Relaxed structures from a DFT study of N2 adsorbed on Ru(0001), with a full layer of H in fcc hollows

They can include metastable forms and reference structures, such as a clean host or a free molecule. Learned potentials proposed many of the starting structures, and made any amorphous part.

A slab (H16N2Ru64), relaxed in r2SCAN+rVV10 with the first 32 atoms held:
82
Lattice="10.788 0 0 -5.394 9.3427 0 0 0 24" pbc="T T F"
Ru 0 1.557 5
Ru 2.697 1.557 5
Ru 5.394 1.557 5
Ru 8.091 1.557 5
Ru -1.349 3.893 5
Ru 1.349 3.893 5
Ru 4.045 3.893 5
Ru 6.743 3.893 5
Ru -2.697 6.229 5
Ru 0 6.229 5
Ru 2.697 6.229 5
Ru 5.394 6.229 5
Ru -4.045 8.564 5
Ru -1.349 8.564 5
Ru 1.349 8.564 5
Ru 4.045 8.564 5
Ru 1.349 0.779 7.126
Ru 4.045 0.779 7.126
Ru 6.743 0.779 7.126
Ru 9.44 0.779 7.126
Ru 0 3.114 7.126
Ru 2.697 3.114 7.126
Ru 5.394 3.114 7.126
Ru 8.091 3.114 7.126
Ru -1.349 5.45 7.126
Ru 1.349 5.45 7.126
Ru 4.045 5.45 7.126
Ru 6.743 5.45 7.126
Ru -2.697 7.786 7.126
Ru 0 7.786 7.126
Ru 2.697 7.786 7.126
Ru 5.394 7.786 7.126
Ru 0.005 1.554 9.232
Ru 2.702 1.555 9.232
Ru 5.399 1.555 9.232
Ru 8.096 1.555 9.232
Ru -1.343 3.89 9.233
Ru 1.354 3.89 9.233
Ru 4.05 3.89 9.233
Ru 6.748 3.89 9.233
Ru -2.692 6.226 9.232
Ru 0.005 6.226 9.232
Ru 2.702 6.226 9.232
Ru 5.399 6.226 9.232
Ru -4.04 8.561 9.232
Ru -1.343 8.562 9.232
Ru 1.353 8.562 9.233
Ru 4.05 8.562 9.232
Ru 1.356 0.775 11.335
Ru 4.053 0.775 11.337
Ru 6.75 0.775 11.337
Ru 9.447 0.774 11.337
Ru 0.008 3.11 11.337
Ru 2.704 3.11 11.338
Ru 5.402 3.11 11.337
Ru 8.099 3.11 11.337
Ru -1.341 5.446 11.337
Ru 1.356 5.446 11.337
Ru 4.053 5.446 11.337
Ru 6.75 5.446 11.337
Ru -2.689 7.78 11.336
Ru 0.007 7.781 11.338
Ru 2.705 7.781 11.337
Ru 5.401 7.781 11.336
H -1.338 2.329 12.374
H 1.359 2.329 12.374
H 4.056 2.329 12.374
H 6.753 2.33 12.373
H -2.687 4.666 12.373
H 0.01 4.666 12.373
H 2.707 4.666 12.373
H 5.404 4.665 12.373
H -4.037 7.003 12.371
H -1.339 7.002 12.374
H 1.359 7.002 12.373
H 4.057 7.002 12.374
H -5.385 9.335 12.369
H -2.683 9.338 12.366
H 0.01 9.337 12.373
H 2.707 9.337 12.373
N 1.311 0.033 15.218
N -3.617 8.388 15.232

A slab (H16N2Ru64), relaxed in rev-vdW-DF2 with the first 32 atoms held:
82
Lattice="10.8452 0 0 -5.4226 9.3922 0 0 0 24.1272" pbc="T T F"
Ru 0 1.565 5.027
Ru 2.711 1.565 5.027
Ru 5.423 1.565 5.027
Ru 8.134 1.565 5.027
Ru -1.356 3.914 5.027
Ru 1.356 3.914 5.027
Ru 4.066 3.914 5.027
Ru 6.779 3.914 5.027
Ru -2.711 6.262 5.027
Ru 0 6.262 5.027
Ru 2.711 6.262 5.027
Ru 5.423 6.262 5.027
Ru -4.066 8.609 5.027
Ru -1.356 8.609 5.027
Ru 1.356 8.609 5.027
Ru 4.066 8.609 5.027
Ru 1.356 0.783 7.164
Ru 4.066 0.783 7.164
Ru 6.779 0.783 7.164
Ru 9.49 0.783 7.164
Ru 0 3.131 7.164
Ru 2.711 3.131 7.164
Ru 5.423 3.131 7.164
Ru 8.134 3.131 7.164
Ru -1.356 5.479 7.164
Ru 1.356 5.479 7.164
Ru 4.066 5.479 7.164
Ru 6.779 5.479 7.164
Ru -2.711 7.827 7.164
Ru 0 7.827 7.164
Ru 2.711 7.827 7.164
Ru 5.423 7.827 7.164
Ru 0.005 1.563 9.28
Ru 2.717 1.563 9.281
Ru 5.428 1.563 9.281
Ru 8.139 1.563 9.281
Ru -1.351 3.911 9.28
Ru 1.361 3.911 9.28
Ru 4.072 3.911 9.281
Ru 6.783 3.911 9.28
Ru -2.706 6.259 9.281
Ru 0.005 6.259 9.281
Ru 2.716 6.259 9.281
Ru 5.428 6.258 9.28
Ru -4.062 8.607 9.28
Ru -1.351 8.607 9.281
Ru 1.361 8.607 9.281
Ru 4.072 8.607 9.28
Ru 1.363 0.779 11.394
Ru 4.074 0.779 11.396
Ru 6.786 0.779 11.396
Ru 9.496 0.778 11.394
Ru 0.007 3.127 11.394
Ru 2.718 3.127 11.396
Ru 5.43 3.127 11.396
Ru 8.141 3.127 11.396
Ru -1.349 5.475 11.396
Ru 1.363 5.475 11.396
Ru 4.074 5.475 11.396
Ru 6.785 5.475 11.396
Ru -2.704 7.823 11.396
Ru 0.007 7.823 11.396
Ru 2.718 7.823 11.396
Ru 5.429 7.823 11.395
H -1.347 2.344 12.437
H 1.364 2.342 12.44
H 4.076 2.343 12.44
H 6.788 2.343 12.441
H -2.702 4.691 12.44
H 0.01 4.69 12.441
H 2.721 4.691 12.44
H 5.432 4.691 12.44
H -4.058 7.039 12.44
H -1.347 7.039 12.44
H 1.365 7.039 12.44
H 4.077 7.04 12.441
H -5.412 9.386 12.437
H -2.703 9.388 12.441
H 0.01 9.387 12.44
H 2.721 9.387 12.441
N 10.074 1.085 15.367
N 0.189 1.62 15.437

A slab (H16N2Ru64), relaxed in vdW-DF2 with the first 32 atoms held:
82
Lattice="11.1785 0 0 -5.5893 9.6809 0 0 0 24.8688" pbc="T T F"
Ru 0 1.613 5.181
Ru 2.795 1.613 5.181
Ru 5.589 1.613 5.181
Ru 8.384 1.613 5.181
Ru -1.398 4.034 5.181
Ru 1.398 4.034 5.181
Ru 4.191 4.034 5.181
Ru 6.987 4.034 5.181
Ru -2.795 6.455 5.181
Ru 0 6.455 5.181
Ru 2.795 6.455 5.181
Ru 5.589 6.455 5.181
Ru -4.191 8.874 5.181
Ru -1.398 8.874 5.181
Ru 1.398 8.874 5.181
Ru 4.191 8.874 5.181
Ru 1.398 0.807 7.384
Ru 4.191 0.807 7.384
Ru 6.987 0.807 7.384
Ru 9.782 0.807 7.384
Ru 0 3.227 7.384
Ru 2.795 3.227 7.384
Ru 5.589 3.227 7.384
Ru 8.384 3.227 7.384
Ru -1.398 5.647 7.384
Ru 1.398 5.647 7.384
Ru 4.191 5.647 7.384
Ru 6.987 5.647 7.384
Ru -2.795 8.068 7.384
Ru 0 8.068 7.384
Ru 2.795 8.068 7.384
Ru 5.589 8.068 7.384
Ru 0.006 1.611 9.565
Ru 2.8 1.611 9.566
Ru 5.595 1.611 9.566
Ru 8.389 1.611 9.566
Ru -1.392 4.031 9.566
Ru 1.403 4.031 9.566
Ru 4.197 4.031 9.566
Ru 6.992 4.031 9.566
Ru -2.789 6.451 9.566
Ru 0.006 6.451 9.566
Ru 2.8 6.451 9.566
Ru 5.595 6.451 9.565
Ru -4.186 8.871 9.566
Ru -1.392 8.871 9.566
Ru 1.403 8.871 9.566
Ru 4.197 8.871 9.566
Ru 1.405 0.803 11.745
Ru 4.198 0.803 11.747
Ru 6.994 0.803 11.747
Ru 9.787 0.803 11.743
Ru 0.007 3.224 11.745
Ru 2.8 3.223 11.747
Ru 5.596 3.223 11.747
Ru 8.39 3.223 11.747
Ru -1.391 5.644 11.747
Ru 1.404 5.643 11.746
Ru 4.199 5.644 11.747
Ru 6.993 5.644 11.746
Ru -2.788 8.064 11.747
Ru 0.006 8.064 11.746
Ru 2.801 8.064 11.747
Ru 5.596 8.064 11.746
H -1.391 2.418 12.765
H 1.401 2.416 12.769
H 4.198 2.417 12.768
H 6.994 2.417 12.769
H -2.788 4.837 12.768
H 0.006 4.836 12.77
H 2.801 4.837 12.768
H 5.595 4.837 12.769
H -4.186 7.258 12.768
H -1.391 7.257 12.769
H 1.404 7.257 12.768
H 4.199 7.258 12.769
H -5.582 9.676 12.765
H -2.789 9.678 12.77
H 0.007 9.678 12.768
H 2.801 9.677 12.769
N 10.313 1.159 15.704
N 0.155 1.559 15.799
